Relaxed point defects in La3SnO6 (R-3)

Each is one defect in a periodic cell, named by the atoms that it adds and removes. Nearby atoms may have rearranged, and its site needn't be the most stable one. Unless it was free, the lattice is the bulk crystal's, which may come from another functional.

One O vacancy (La18O35Sn6), loosely relaxed in r2SCAN:
59
Lattice="5.1497 -8.9196 0 -5.1497 -8.9196 0 0 0 -11.4401" pbc="T T T"
O -1.611 -14.026 -10.702
O -1.071 -9.445 -10.653
O 2.376 -12.272 -10.595
O 0.592 -1.442 -10.302
La 1.607 -3.951 -9.972
O 3.356 -8.713 -9.881
La 0.898 -8.335 -9.929
O -4.012 -7.472 -9.948
La -2.427 -5.666 -9.935
Sn 0.323 -11.969 -9.756
La -1.007 -15.499 -9.073
La 3.678 -10.921 -9.104
La -2.694 -9.277 -9.07
O 1.641 -6.203 -8.875
O -1.074 -7.26 -8.783
O -0.57 -4.353 -8.829
O 0.832 -13.694 -8.583
O 1.283 -10.448 -8.567
O -2.392 -11.565 -8.412
Sn 0.058 -5.945 -7.581
O -0.857 -15.588 -6.759
O 3.897 -10.515 -6.725
O -3.216 -9.266 -6.636
O 0.59 -7.568 -6.404
O -1.67 -5.669 -6.411
La 0.944 -14.181 -6.197
La 1.476 -9.885 -6.174
O 1.074 -4.706 -6.216
La -2.554 -11.652 -6.137
Sn 0.07 -0.27 -5.535
La -1.591 -7.939 -5.354
La -1.017 -3.634 -5.325
La 2.677 -6.417 -5.168
O 1.668 -12.1 -5.066
O -0.672 -10.316 -5.114
O -1.011 -13.191 -5.047
O -3.564 -6.858 -4.665
O 0.779 -2.18 -4.693
O 2.381 -8.65 -4.555
Sn -0.016 -11.858 -3.792
O -1.401 -7.557 -3.022
O -0.92 -4.054 -3.04
O 3.536 -6.633 -2.936
O -1.725 -11.598 -2.6
O 0.634 -13.415 -2.453
O 0.985 -10.597 -2.493
La -3.683 -6.859 -2.466
La 2.573 -8.661 -2.29
La 0.912 -2.297 -2.307
Sn -0.188 -5.939 -2.147
O -3.46 -9.103 -1.565
La -1.648 -13.776 -1.51
La 2.545 -12.256 -1.512
O 3.993 -10.377 -1.454
La -1.019 -9.437 -1.477
O -1.933 -5.726 -0.913
O 0.871 -8.107 -0.776
O 1.379 -3.993 -0.844
Sn -0.054 -17.659 -0.021

One O vacancy (La18O35Sn6, charge +2), loosely relaxed in r2SCAN:
59
Lattice="5.1497 -8.9196 0 -5.1497 -8.9196 0 0 0 -11.4401" pbc="T T T"
Sn -0.059 -17.702 -11.419
O -1.141 -13.368 -10.555
O 1.842 -12.173 -10.624
O -0.791 -10.21 -10.578
O 0.622 -1.433 -10.16
La 0.957 -8.397 -9.921
La -2.574 -5.567 -9.9
La 1.618 -3.797 -9.946
O 3.334 -8.699 -9.82
O -3.991 -7.444 -9.783
Sn -0.008 -11.899 -9.543
La -1.022 -15.41 -9.079
La 3.538 -10.937 -9.129
La -2.598 -9.224 -9.071
O 1.656 -6.113 -9.06
O -1.054 -7.283 -8.997
O -0.62 -4.319 -8.961
O 0.724 -13.563 -8.487
O 1.145 -10.472 -8.524
O -1.844 -11.627 -8.442
Sn 0.048 -5.942 -7.715
O -0.931 -15.529 -6.836
O 3.867 -10.616 -6.793
O -3.137 -9.342 -6.752
O 0.597 -7.56 -6.536
O -1.68 -5.709 -6.538
O 1.07 -4.673 -6.377
La 0.93 -14.226 -6.181
La 1.48 -9.909 -6.172
La -2.491 -11.667 -6.144
Sn 0.078 -0.326 -5.682
La -1.569 -7.944 -5.346
La -1.007 -3.674 -5.342
La 2.635 -6.415 -5.197
O -1.024 -13.211 -5.055
O 1.677 -12.139 -5.078
O -0.672 -10.321 -5.101
O -3.54 -6.943 -4.653
O 0.768 -2.148 -4.723
O 2.409 -8.643 -4.564
Sn -0.006 -11.89 -3.825
O -1.367 -7.562 -2.969
O -0.891 -4.048 -3
O 3.368 -6.57 -2.887
O -1.723 -11.636 -2.627
O 0.636 -13.44 -2.497
O 0.972 -10.608 -2.532
La -3.631 -6.885 -2.439
La 2.545 -8.646 -2.285
La 0.906 -2.321 -2.296
Sn -0.261 -5.937 -2.034
La -1.576 -13.727 -1.469
La 2.47 -12.235 -1.484
La -0.997 -9.558 -1.468
O -3.434 -9.142 -1.416
O 4.022 -10.354 -1.276
O -2.055 -5.672 -0.871
O 0.818 -8.261 -0.735
O 1.51 -3.925 -0.741

One O vacancy (La18O35Sn6, charge +4), loosely relaxed in r2SCAN:
59
Lattice="5.1497 -8.9196 0 -5.1497 -8.9196 0 0 0 -11.4401" pbc="T T T"
Sn 5.069 -8.782 -11.433
O 1.811 -12.197 -10.582
O -0.756 -10.207 -10.571
O -1.165 -13.393 -10.515
O 0.602 -1.437 -10.181
O 3.327 -8.685 -9.867
La 0.949 -8.399 -9.934
La -2.581 -5.553 -9.898
La 1.62 -3.83 -9.93
O -4.008 -7.429 -9.846
Sn -0.028 -11.904 -9.489
La 3.567 -10.926 -9.132
La -2.636 -9.22 -9.096
La -0.998 -15.481 -9.048
O -1.043 -7.293 -8.853
O 1.696 -6.135 -8.89
O -0.632 -4.337 -8.853
O 0.663 -13.615 -8.391
O -1.897 -11.59 -8.414
O 1.162 -10.468 -8.449
Sn 0.044 -5.943 -7.601
O 3.957 -10.392 -6.85
O -0.661 -16.074 -6.751
O -3.312 -9.246 -6.801
O 0.67 -7.538 -6.314
O -1.694 -5.73 -6.348
O 1.058 -4.614 -6.279
La 1.005 -14.28 -6.168
La 1.565 -9.858 -6.182
La -2.578 -11.576 -6.146
Sn -0.016 -0.04 -5.75
La -1.609 -8.026 -5.354
La -0.989 -3.528 -5.322
O -1.019 -13.25 -5.214
O 1.697 -12.13 -5.194
O -0.661 -10.311 -5.204
La 2.687 -6.355 -5.213
O 3.27 -8.738 -4.732
O -3.982 -7.513 -4.675
O 0.641 -1.775 -4.704
Sn -0.002 -11.904 -3.932
O -1.454 -7.523 -3.049
O -0.871 -3.971 -3.005
O 2.927 -6.459 -2.931
O -1.7 -11.642 -2.716
O 1.023 -10.562 -2.708
O 0.641 -13.471 -2.648
La -3.623 -6.98 -2.387
La 2.587 -8.687 -2.328
La 0.892 -2.28 -2.295
Sn -0.289 -5.876 -1.989
La -1.571 -13.711 -1.481
La 2.433 -12.244 -1.492
La -0.957 -9.577 -1.485
O -3.39 -9.146 -1.353
O 4.002 -10.353 -1.263
O -2.155 -5.637 -0.868
O 0.868 -8.321 -0.774
O 1.546 -3.928 -0.757

One O vacancy (La18O35Sn6, charge -2), loosely relaxed in r2SCAN:
59
Lattice="5.1497 -8.9196 0 -5.1497 -8.9196 0 0 0 -11.4401" pbc="T T T"
Sn 5.085 -8.828 -11.382
O -1.047 -9.343 -10.763
O -1.642 -14.123 -10.74
O 2.331 -12.25 -10.544
O 0.638 -1.498 -10.238
La 0.905 -8.255 -10.025
La 1.592 -4.001 -10.011
O 3.33 -8.729 -9.87
La -2.531 -5.716 -9.939
Sn 0.301 -11.966 -9.772
O -4.023 -7.554 -9.573
La 3.643 -10.977 -9.123
La -2.579 -9.316 -9.065
La -1.019 -15.521 -9.046
O 1.643 -6.206 -8.853
O -1.023 -7.286 -8.751
O -0.569 -4.38 -8.839
O 1.137 -10.366 -8.643
O 0.787 -13.637 -8.526
O -2.374 -11.644 -8.417
Sn 0.047 -5.925 -7.567
O 3.573 -10.891 -6.858
O -0.971 -15.362 -6.74
O -2.84 -9.277 -6.67
O 0.666 -7.486 -6.332
O -1.69 -5.669 -6.337
La 0.927 -14.171 -6.184
La 1.539 -9.873 -6.247
O 1.068 -4.639 -6.221
La -2.531 -11.63 -6.146
Sn -4.823 -8.955 -5.888
La -0.994 -3.578 -5.299
La -1.471 -7.89 -5.245
O -1.042 -13.138 -5.061
O 1.645 -12.094 -5.136
O -0.595 -10.247 -5.089
La 2.64 -6.38 -5.074
O -3.794 -7.28 -4.852
O 0.753 -1.877 -4.755
O 2.595 -8.673 -4.621
Sn 0.017 -11.806 -3.835
O -1.459 -7.458 -2.958
O -0.917 -3.909 -2.983
O 3.895 -6.778 -2.845
O 0.656 -13.406 -2.719
O -1.677 -11.556 -2.634
O 1.054 -10.613 -2.495
La -3.874 -6.954 -2.437
La 2.673 -8.753 -2.318
La 0.923 -2.309 -2.345
Sn 0.066 -5.887 -1.938
La -0.999 -9.377 -1.567
O -3.443 -9.174 -1.589
La -1.531 -13.766 -1.527
La 2.496 -12.433 -1.475
O 4.041 -10.403 -1.274
O 1.007 -8.12 -0.893
O 1.584 -3.905 -0.869
O -3.227 -5.709 -0.648

One O vacancy (La18O35Sn6, charge -4), loosely relaxed in r2SCAN:
59
Lattice="5.1497 -8.9196 0 -5.1497 -8.9196 0 0 0 -11.4401" pbc="T T T"
Sn 0.013 -17.782 -11.406
O -1.669 -14.134 -10.769
O -0.981 -9.412 -10.73
O 2.351 -12.218 -10.538
O 0.624 -1.504 -10.182
La 1.577 -3.99 -10.052
La 0.945 -8.284 -10.028
La -2.531 -5.696 -9.966
Sn 0.28 -11.958 -9.823
O 3.295 -8.737 -9.72
O -4.008 -7.537 -9.637
La -1.018 -15.537 -9.065
La 3.652 -10.96 -9.069
La -2.568 -9.295 -9.048
O -1.006 -7.262 -8.859
O 1.646 -6.203 -8.919
O -0.548 -4.368 -8.902
O 0.764 -13.632 -8.604
O 1.085 -10.415 -8.625
O -2.313 -11.674 -8.522
Sn 0.053 -5.943 -7.646
O -1.059 -15.237 -6.783
O 3.47 -11.036 -6.816
O -2.519 -9.308 -6.735
O -1.682 -5.674 -6.474
O 0.659 -7.514 -6.399
La 1.501 -9.914 -6.258
O 1.069 -4.684 -6.327
La 0.895 -14.121 -6.228
La -2.503 -11.586 -6.207
La -1.519 -7.869 -5.293
La -0.985 -3.682 -5.298
Sn 0.021 -0.058 -5.19
O 1.623 -12.126 -5.075
La 2.581 -6.32 -5.131
O -1.086 -13.107 -5.011
O -0.549 -10.231 -5.012
O -3.686 -6.928 -4.837
O 0.842 -2.266 -4.783
O 2.663 -8.671 -4.712
Sn 0.005 -11.799 -3.799
O -1.537 -7.527 -2.938
O 3.754 -6.679 -2.908
O -0.938 -3.944 -2.941
O 0.596 -13.38 -2.635
O -1.673 -11.49 -2.579
O 1.094 -10.6 -2.497
La -3.886 -6.973 -2.5
La 2.769 -8.772 -2.368
La 0.929 -2.211 -2.399
Sn 0.078 -5.786 -1.995
La -1.57 -13.74 -1.549
La 2.476 -12.401 -1.454
La -0.952 -9.355 -1.538
O -3.405 -9.179 -1.307
O 4.062 -10.439 -1.231
O 1.106 -8.185 -0.878
O 1.505 -3.911 -0.93
O -3.22 -5.699 -0.668

One O vacancy (La18O35Sn6, charge -3, atomic moments summing to 0.5 μB), loosely relaxed in r2SCAN:
59
Lattice="5.1497 -8.9196 0 -5.1497 -8.9196 0 0 0 -11.4401" pbc="T T T"
Sn 0.022 -17.745 -11.394
O -1.68 -14.104 -10.791
O -1.071 -9.382 -10.671
O 2.355 -12.228 -10.573
O 0.619 -1.508 -10.21
La 1.568 -3.982 -10.055
La -2.521 -5.71 -10.011
La 0.906 -8.312 -9.937
Sn 0.303 -11.973 -9.838
O 3.275 -8.735 -9.659
O -4.028 -7.568 -9.698
La -1.041 -15.524 -9.086
La 3.647 -10.968 -9.083
La -2.625 -9.295 -9.01
O 1.63 -6.181 -8.923
O -0.561 -4.373 -8.888
O -1.065 -7.277 -8.773
O 0.773 -13.66 -8.633
O 1.103 -10.464 -8.605
O -2.364 -11.642 -8.486
Sn 0.052 -5.928 -7.623
O -0.991 -15.336 -6.786
O 3.593 -10.923 -6.803
O -2.928 -9.279 -6.57
O 0.671 -7.521 -6.433
O -1.654 -5.649 -6.42
La 0.922 -14.111 -6.253
O 1.098 -4.699 -6.286
La -2.516 -11.661 -6.186
La 1.56 -9.888 -6.232
Sn -4.82 -8.965 -5.468
La -1.484 -7.887 -5.285
La -0.969 -3.654 -5.292
O 1.668 -12.098 -5.083
O -0.584 -10.274 -5.142
La 2.642 -6.377 -5.108
O -1.046 -13.136 -5.029
O -3.672 -6.956 -4.902
O 0.836 -2.215 -4.782
O 2.424 -8.619 -4.558
Sn 0.01 -11.777 -3.832
O -1.568 -7.65 -3.014
O 3.88 -6.734 -2.876
O -0.873 -3.972 -2.935
O 0.623 -13.365 -2.679
O -1.682 -11.493 -2.616
O 1.049 -10.587 -2.494
La -3.85 -6.956 -2.531
La 0.946 -2.211 -2.401
La 2.694 -8.725 -2.282
Sn 0.185 -5.65 -1.865
La -1.52 -13.742 -1.576
La 2.491 -12.391 -1.494
La -0.966 -9.349 -1.501
O 4.057 -10.429 -1.352
O -3.453 -9.155 -1.341
O 1.497 -3.938 -0.959
O 1.062 -8.228 -0.769
O -3.203 -5.706 -0.709

One O vacancy (La18O35Sn6, charge -1, atomic moments summing to 0.5 μB), loosely relaxed in r2SCAN:
59
Lattice="5.1497 -8.9196 0 -5.1497 -8.9196 0 0 0 -11.4401" pbc="T T T"
Sn -0.07 -17.702 -11.352
O -1.601 -14.067 -10.738
O -1.045 -9.376 -10.734
O 2.299 -12.262 -10.55
O 0.636 -1.479 -10.252
La 0.915 -8.282 -9.998
La 1.615 -3.959 -9.987
O 3.353 -8.723 -9.891
La -2.535 -5.688 -9.917
Sn 0.276 -11.946 -9.743
O -4.052 -7.538 -9.671
La 3.63 -10.974 -9.132
La -2.602 -9.301 -9.067
La -1.037 -15.493 -9.049
O 1.645 -6.195 -8.879
O -0.57 -4.386 -8.879
O -1.043 -7.275 -8.779
O 1.169 -10.368 -8.623
O 0.77 -13.64 -8.524
O -2.345 -11.616 -8.405
Sn 0.051 -5.931 -7.592
O 3.607 -10.871 -6.851
O -0.933 -15.417 -6.745
O -2.942 -9.273 -6.663
O 0.651 -7.517 -6.382
O -1.69 -5.672 -6.376
La 0.932 -14.173 -6.184
La 1.528 -9.907 -6.221
O 1.07 -4.656 -6.247
La -2.533 -11.634 -6.127
Sn -4.864 -8.966 -5.764
La -1.489 -7.912 -5.304
La -0.988 -3.591 -5.318
O 1.661 -12.128 -5.06
O -0.622 -10.274 -5.083
La 2.646 -6.408 -5.109
O -1.036 -13.166 -5.03
O -3.751 -7.229 -4.795
O 0.752 -1.95 -4.718
O 2.516 -8.678 -4.591
Sn -0.003 -11.827 -3.799
O -1.382 -7.388 -2.988
O -0.9 -4.049 -2.968
O 3.789 -6.738 -2.869
O 0.611 -13.405 -2.58
O -1.71 -11.562 -2.622
O 1.024 -10.606 -2.487
La -3.834 -6.909 -2.422
La 2.657 -8.746 -2.301
La 0.931 -2.271 -2.306
Sn 0.013 -5.915 -2.214
O -3.415 -9.124 -1.619
La -1.602 -13.76 -1.527
La 2.494 -12.372 -1.459
La -0.991 -9.385 -1.541
O 4.028 -10.417 -1.303
O 0.979 -8.128 -0.864
O 1.513 -3.906 -0.844
O -2.753 -5.732 -0.747

One O vacancy (La18O35Sn6, charge +1, atomic moments summing to 0.8 μB), loosely relaxed in r2SCAN:
59
Lattice="5.1497 -8.9196 0 -5.1497 -8.9196 0 0 0 -11.4401" pbc="T T T"
Sn -0.062 -17.682 -11.436
O -1.371 -13.658 -10.584
O 2.268 -12.238 -10.619
O -0.965 -9.801 -10.591
O 0.613 -1.441 -10.214
La 1.607 -3.86 -9.965
O 3.325 -8.709 -9.873
La 0.911 -8.373 -9.929
O -4.014 -7.451 -9.867
La -2.518 -5.57 -9.935
Sn -0.018 -11.915 -9.537
La -1.036 -15.464 -9.072
La 3.575 -10.938 -9.127
La -2.648 -9.21 -9.076
O 1.64 -6.15 -8.994
O -1.076 -7.261 -8.902
O -0.586 -4.329 -8.882
O 0.73 -13.624 -8.513
O -1.903 -11.623 -8.469
O 1.168 -10.45 -8.524
Sn 0.054 -5.944 -7.661
O -0.909 -15.563 -6.786
O 3.871 -10.574 -6.741
O -3.173 -9.334 -6.706
O 0.592 -7.564 -6.485
O -1.672 -5.692 -6.478
O 1.094 -4.684 -6.327
La 0.929 -14.206 -6.18
La 1.484 -9.895 -6.164
La -2.502 -11.665 -6.141
Sn 0.079 -0.319 -5.617
La -1.579 -7.941 -5.356
La -1.002 -3.662 -5.343
La 2.647 -6.417 -5.166
O 1.672 -12.123 -5.065
O -0.674 -10.326 -5.105
O -1.026 -13.201 -5.035
O -3.557 -6.913 -4.671
O 0.798 -2.181 -4.718
O 2.371 -8.629 -4.54
Sn -0.006 -11.875 -3.796
O -1.383 -7.576 -3.014
O -0.895 -4.046 -3.032
O 3.489 -6.613 -2.896
O -1.722 -11.625 -2.605
O 0.632 -13.434 -2.469
O 0.977 -10.598 -2.506
La -3.667 -6.882 -2.46
La 2.559 -8.654 -2.271
La 0.913 -2.314 -2.31
Sn -0.223 -5.954 -2.114
La -1.61 -13.751 -1.477
La 2.519 -12.253 -1.489
La -1.016 -9.499 -1.469
O -3.448 -9.13 -1.496
O 4.025 -10.361 -1.38
O -1.988 -5.722 -0.911
O 0.823 -8.157 -0.764
O 1.437 -3.967 -0.778

One O vacancy (La18O35Sn6, charge +3, atomic moments summing to 0.8 μB), loosely relaxed in r2SCAN:
59
Lattice="5.1497 -8.9196 0 -5.1497 -8.9196 0 0 0 -11.4401" pbc="T T T"
Sn 5.069 -8.781 -11.411
O 1.809 -12.195 -10.597
O -0.76 -10.214 -10.585
O -1.153 -13.387 -10.533
O 0.604 -1.445 -10.174
La 0.962 -8.399 -9.934
La -2.592 -5.57 -9.883
La 1.616 -3.822 -9.933
O 3.341 -8.683 -9.849
O -4.022 -7.442 -9.832
Sn -0.027 -11.903 -9.507
La 3.538 -10.951 -9.149
La -2.602 -9.224 -9.109
La -1.01 -15.434 -9.047
O -1.036 -7.289 -8.911
O 1.68 -6.133 -8.948
O -0.631 -4.344 -8.911
O 1.136 -10.464 -8.477
O 0.681 -13.589 -8.419
O -1.882 -11.615 -8.44
Sn 0.039 -5.942 -7.643
O 3.824 -10.58 -6.857
O -0.77 -15.839 -6.763
O -3.082 -9.285 -6.811
O 0.659 -7.532 -6.378
O -1.694 -5.723 -6.414
O 1.056 -4.618 -6.338
La 0.973 -14.266 -6.152
La 1.554 -9.882 -6.176
La -2.546 -11.573 -6.137
Sn -0.021 -0.069 -5.778
La -1.592 -7.997 -5.356
La -0.993 -3.567 -5.333
La 2.646 -6.344 -5.225
O -1.031 -13.227 -5.149
O 1.684 -12.141 -5.133
O -0.645 -10.312 -5.141
O 3.111 -8.719 -4.724
O -3.867 -7.358 -4.68
O 0.685 -1.898 -4.701
Sn -0.005 -11.901 -3.888
O -1.404 -7.531 -3.002
O -0.869 -4.006 -2.979
O 2.936 -6.462 -2.915
O -1.699 -11.639 -2.666
O 1.018 -10.572 -2.652
O 0.635 -13.468 -2.593
La -3.59 -6.953 -2.395
La 2.576 -8.681 -2.333
La 0.901 -2.293 -2.29
Sn -0.269 -5.887 -1.946
La -1.576 -13.723 -1.473
La 2.444 -12.238 -1.491
La -0.964 -9.576 -1.481
O -3.396 -9.14 -1.366
O 4.006 -10.35 -1.269
O 0.871 -8.316 -0.764
O -2.152 -5.639 -0.844
O 1.532 -3.936 -0.751

One Sn vacancy (La18O36Sn5, charge +2), loosely relaxed in r2SCAN:
59
Lattice="5.1497 -8.9196 0 -5.1497 -8.9196 0 0 0 -11.4401" pbc="T T T"
O -1.198 -13.346 -10.656
O 1.861 -12.199 -10.657
O -0.664 -10.126 -10.654
O 3.448 -8.69 -10.172
O -4.104 -7.558 -10.166
O 0.653 -1.583 -10.167
La 1.003 -8.334 -9.964
La -2.575 -5.617 -9.964
La 1.569 -3.879 -9.962
Sn 0.002 -11.891 -9.586
La -0.992 -15.375 -9.104
La 3.514 -11.01 -9.107
La -2.52 -9.287 -9.107
O -1.032 -7.292 -9.067
O 1.684 -6.163 -9.064
O -0.652 -4.377 -9.068
O 0.715 -13.613 -8.558
O -1.849 -11.648 -8.558
O 1.135 -10.41 -8.557
Sn -0.001 -5.943 -7.757
O -0.949 -15.412 -6.886
O 3.522 -10.952 -6.887
O -2.568 -9.309 -6.885
O 0.633 -7.525 -6.557
O -1.688 -5.7 -6.556
O 1.052 -4.605 -6.553
La 0.914 -14.217 -6.101
La -2.47 -11.521 -6.099
La 1.557 -9.937 -6.097
La -1.554 -7.898 -5.342
La 2.473 -6.315 -5.344
La -0.916 -3.617 -5.342
O -1.052 -13.231 -4.886
O 1.688 -12.135 -4.886
O -0.632 -10.31 -4.885
O 2.57 -8.525 -4.556
O -3.52 -6.88 -4.555
O 0.951 -2.425 -4.555
Sn 0.003 -11.892 -3.685
O -1.133 -7.423 -2.883
O 1.849 -6.187 -2.885
O -0.712 -4.222 -2.885
O 0.654 -13.457 -2.373
O -1.683 -11.672 -2.378
O 1.032 -10.544 -2.373
La 2.521 -8.549 -2.337
La -3.514 -6.825 -2.335
La 0.993 -2.457 -2.334
Sn 0 -5.943 -1.851
La -1.567 -13.956 -1.48
La 2.579 -12.218 -1.479
La -1.005 -9.501 -1.477
O -0.653 -16.251 -1.273
O 4.104 -10.276 -1.274
O -3.446 -9.143 -1.269
O 0.666 -7.71 -0.788
O -1.861 -5.636 -0.785
O 1.2 -4.489 -0.785
Sn -5.149 -8.918 -0.001

One Sn vacancy (La18O36Sn5, charge -2), loosely relaxed in r2SCAN:
59
Lattice="5.1497 -8.9196 0 -5.1497 -8.9196 0 0 0 -11.4401" pbc="T T T"
O -1.604 -14.056 -10.728
O 2.667 -12.201 -10.725
O -1.069 -9.42 -10.723
O 3.158 -8.674 -9.872
La 0.854 -8.285 -9.911
La -2.454 -5.512 -9.904
La 1.605 -4.037 -9.906
O 0.783 -1.847 -9.867
O -3.933 -7.317 -9.846
Sn 0.002 -11.889 -9.537
La -0.937 -15.649 -9.191
La 3.716 -10.83 -9.194
La -2.779 -9.213 -9.185
O -1.073 -7.237 -8.779
O 1.668 -6.231 -8.768
O -0.576 -4.369 -8.783
O 0.779 -13.607 -8.442
O -1.881 -11.698 -8.44
O 1.105 -10.355 -8.447
Sn 0.003 -5.944 -7.573
O -0.712 -15.913 -6.704
O 3.845 -10.5 -6.706
O -3.138 -9.261 -6.697
O 0.585 -7.532 -6.334
O -1.669 -5.657 -6.339
O 1.082 -4.643 -6.33
La 0.968 -14.236 -6.14
La -2.512 -11.56 -6.134
La 1.549 -9.887 -6.139
Sn -5.139 -8.926 -5.617
La -1.577 -7.914 -5.253
La 2.501 -6.333 -5.258
La -0.922 -3.593 -5.253
O -1.031 -13.244 -5.019
O 1.687 -12.111 -5.012
O -0.655 -10.325 -5.016
O 2.626 -8.543 -4.597
O -3.565 -6.938 -4.601
O 0.921 -2.353 -4.602
Sn -0.002 -11.894 -3.731
O -1.022 -7.416 -3.017
O 1.779 -6.102 -3.021
O -0.765 -4.34 -3.025
O 0.643 -13.442 -2.483
O -1.674 -11.677 -2.491
O 1.016 -10.564 -2.48
La 2.668 -8.594 -2.29
La -3.632 -6.934 -2.292
La 0.954 -2.305 -2.287
O -0.756 -16.024 -1.928
O 3.948 -10.49 -1.938
O -3.201 -9.174 -1.921
Sn -0.002 -5.947 -1.909
La -1.675 -13.954 -1.562
La 2.62 -12.315 -1.561
La -0.948 -9.416 -1.553
O 0.791 -7.619 -0.828
O -1.846 -5.795 -0.825
O 1.054 -4.426 -0.828

One Sn vacancy (La18O36Sn5, charge -1, atomic moments summing to 0.8 μB), loosely relaxed in r2SCAN:
59
Lattice="5.1497 -8.9196 0 -5.1497 -8.9196 0 0 0 -11.4401" pbc="T T T"
O -1.405 -13.769 -10.679
O 2.324 -12.167 -10.677
O -0.921 -9.741 -10.676
La 0.875 -8.307 -9.913
La -2.485 -5.522 -9.908
La 1.608 -4.007 -9.912
O 3.16 -8.66 -9.821
O -3.927 -7.324 -9.795
O 0.771 -1.849 -9.815
Sn 0.001 -11.888 -9.465
La -0.935 -15.606 -9.19
La 3.679 -10.846 -9.19
La -2.743 -9.234 -9.185
O -1.048 -7.259 -8.847
O 1.674 -6.196 -8.837
O -0.612 -4.378 -8.848
O 0.745 -13.566 -8.45
O -1.828 -11.691 -8.452
O 1.086 -10.403 -8.453
Sn 0.002 -5.944 -7.62
O -0.763 -15.795 -6.754
O 3.76 -10.602 -6.754
O -3.001 -9.282 -6.749
O 0.614 -7.529 -6.376
O -1.681 -5.683 -6.38
O 1.064 -4.621 -6.372
La 0.954 -14.24 -6.138
La -2.509 -11.547 -6.133
La 1.555 -9.896 -6.132
Sn -5.142 -8.924 -5.642
La -1.561 -7.927 -5.278
La 2.5 -6.313 -5.279
La -0.936 -3.601 -5.275
O -1.041 -13.238 -5.021
O 1.685 -12.125 -5.014
O -0.645 -10.322 -5.018
O 2.759 -8.547 -4.616
O -3.632 -7.045 -4.617
O 0.866 -2.243 -4.619
Sn -0.002 -11.895 -3.748
O -1.053 -7.401 -3.003
O 1.783 -6.135 -3.003
O -0.733 -4.318 -3.008
O 0.647 -13.45 -2.503
O -1.68 -11.68 -2.511
O 1.019 -10.558 -2.5
La 2.679 -8.584 -2.278
La -3.627 -6.951 -2.277
La 0.944 -2.299 -2.277
Sn -0.002 -5.948 -1.909
O -0.752 -16.022 -1.834
O 3.945 -10.487 -1.845
O -3.198 -9.179 -1.826
La -1.652 -13.93 -1.559
La 2.588 -12.307 -1.558
La -0.938 -9.447 -1.555
O 0.749 -7.636 -0.816
O -1.839 -5.753 -0.814
O 1.087 -4.452 -0.817

One Sn vacancy (La18O36Sn5, charge +1, atomic moments summing to 0.8 μB), loosely relaxed in r2SCAN:
59
Lattice="5.1497 -8.9196 0 -5.1497 -8.9196 0 0 0 -11.4401" pbc="T T T"
Sn -5.149 -8.919 -11.404
O -1.152 -13.36 -10.618
O 1.848 -12.156 -10.617
O -0.693 -10.158 -10.617
O 3.463 -8.7 -10.113
O -4.114 -7.568 -10.11
O 0.653 -1.569 -10.11
La 1.012 -8.379 -9.958
La -2.614 -5.598 -9.958
La 1.608 -3.854 -9.957
Sn 0 -11.891 -9.55
La -1.004 -15.384 -9.102
La 3.524 -11.017 -9.1
La -2.517 -9.279 -9.1
O -1.036 -7.29 -9.087
O 1.684 -6.169 -9.084
O -0.644 -4.376 -9.087
O 0.719 -13.612 -8.524
O -1.849 -11.655 -8.522
O 1.13 -10.407 -8.524
Sn 0 -5.944 -7.781
O -0.957 -15.433 -6.889
O 3.546 -10.951 -6.888
O -2.585 -9.29 -6.887
O 0.631 -7.522 -6.569
O -1.685 -5.701 -6.57
O 1.051 -4.608 -6.567
La 0.914 -14.23 -6.112
La -2.483 -11.511 -6.111
La 1.57 -9.929 -6.113
La -1.562 -7.904 -5.339
La 2.48 -6.32 -5.341
La -0.916 -3.611 -5.338
O -1.065 -13.226 -4.945
O 1.69 -12.148 -4.946
O -0.62 -10.303 -4.947
O 2.576 -8.521 -4.58
O -3.518 -6.889 -4.58
O 0.942 -2.425 -4.579
Sn 0.002 -11.891 -3.745
O -1.169 -7.486 -2.884
O 1.921 -6.189 -2.886
O -0.747 -4.161 -2.882
O -1.664 -11.647 -2.454
O 1.045 -10.571 -2.451
O 0.621 -13.453 -2.45
La 2.559 -8.561 -2.326
La -3.542 -6.851 -2.327
La 0.99 -2.42 -2.325
Sn 0.003 -5.946 -1.902
La -1.565 -13.909 -1.47
La 2.531 -12.24 -1.468
La -0.964 -9.528 -1.469
O -0.65 -16.255 -1.224
O 4.106 -10.274 -1.228
O -3.449 -9.145 -1.221
O 0.797 -8.041 -0.782
O -2.217 -5.585 -0.781
O 1.42 -4.207 -0.781

One interstitial La atom (La19O36Sn6, charge +3), loosely relaxed in r2SCAN:
61
Lattice="5.1497 -8.9196 0 -5.1497 -8.9196 0 0 0 -11.4401" pbc="T T T"
Sn -5.146 -8.918 -11.22
O -1.523 -13.52 -10.763
O -0.632 -9.761 -10.761
O 2.12 -12.389 -10.742
La 1.012 -8.234 -9.969
La -2.485 -5.69 -9.963
La 1.476 -3.935 -9.971
O 3.5 -8.635 -9.939
O -4.072 -7.642 -9.925
O 0.58 -1.575 -9.949
Sn 0.04 -11.906 -9.629
La -0.989 -15.257 -9.338
La 3.417 -11.069 -9.332
La -2.408 -9.379 -9.328
O -0.976 -7.314 -8.884
O 1.673 -6.114 -8.877
O -0.697 -4.426 -8.885
O 0.892 -13.919 -8.537
O -2.258 -11.655 -8.516
O 1.322 -10.127 -8.541
Sn 0.001 -5.951 -7.595
O -0.856 -15.679 -7.038
O 3.719 -10.746 -7.038
O -2.845 -9.251 -7.031
La -5.142 -8.917 -7.031
La 0.969 -14.231 -6.259
La -2.514 -11.562 -6.251
La 1.547 -9.891 -6.26
O 0.662 -7.532 -6.343
O -1.7 -5.727 -6.344
O 1.036 -4.591 -6.333
La -1.609 -8.03 -5.398
La 2.613 -6.305 -5.399
La -0.995 -3.509 -5.393
O -1.029 -13.222 -5.168
O 1.67 -12.125 -5.17
O -0.625 -10.334 -5.172
O 3.368 -8.716 -5.032
O -4.08 -7.478 -5.028
O 0.715 -1.644 -5.012
Sn 5.146 -8.912 -4.006
Sn 0.003 -11.891 -3.898
O -1.794 -7.952 -3.092
O 2.634 -6.499 -3.092
O -0.845 -3.393 -3.087
O 0.664 -13.488 -2.637
O -1.716 -11.66 -2.641
O 1.058 -10.517 -2.637
La -3.561 -6.895 -2.151
La 0.959 -2.38 -2.154
La 2.608 -8.559 -2.143
Sn 0.001 -5.944 -2.055
La -1.558 -13.915 -1.592
La 2.526 -12.227 -1.587
La -0.971 -9.53 -1.587
O 0.767 -7.744 -0.961
O -1.948 -5.688 -0.953
O 1.181 -4.388 -0.975
O -0.607 -16.203 -0.94
O 4.039 -10.27 -0.943
O -3.424 -9.205 -0.943
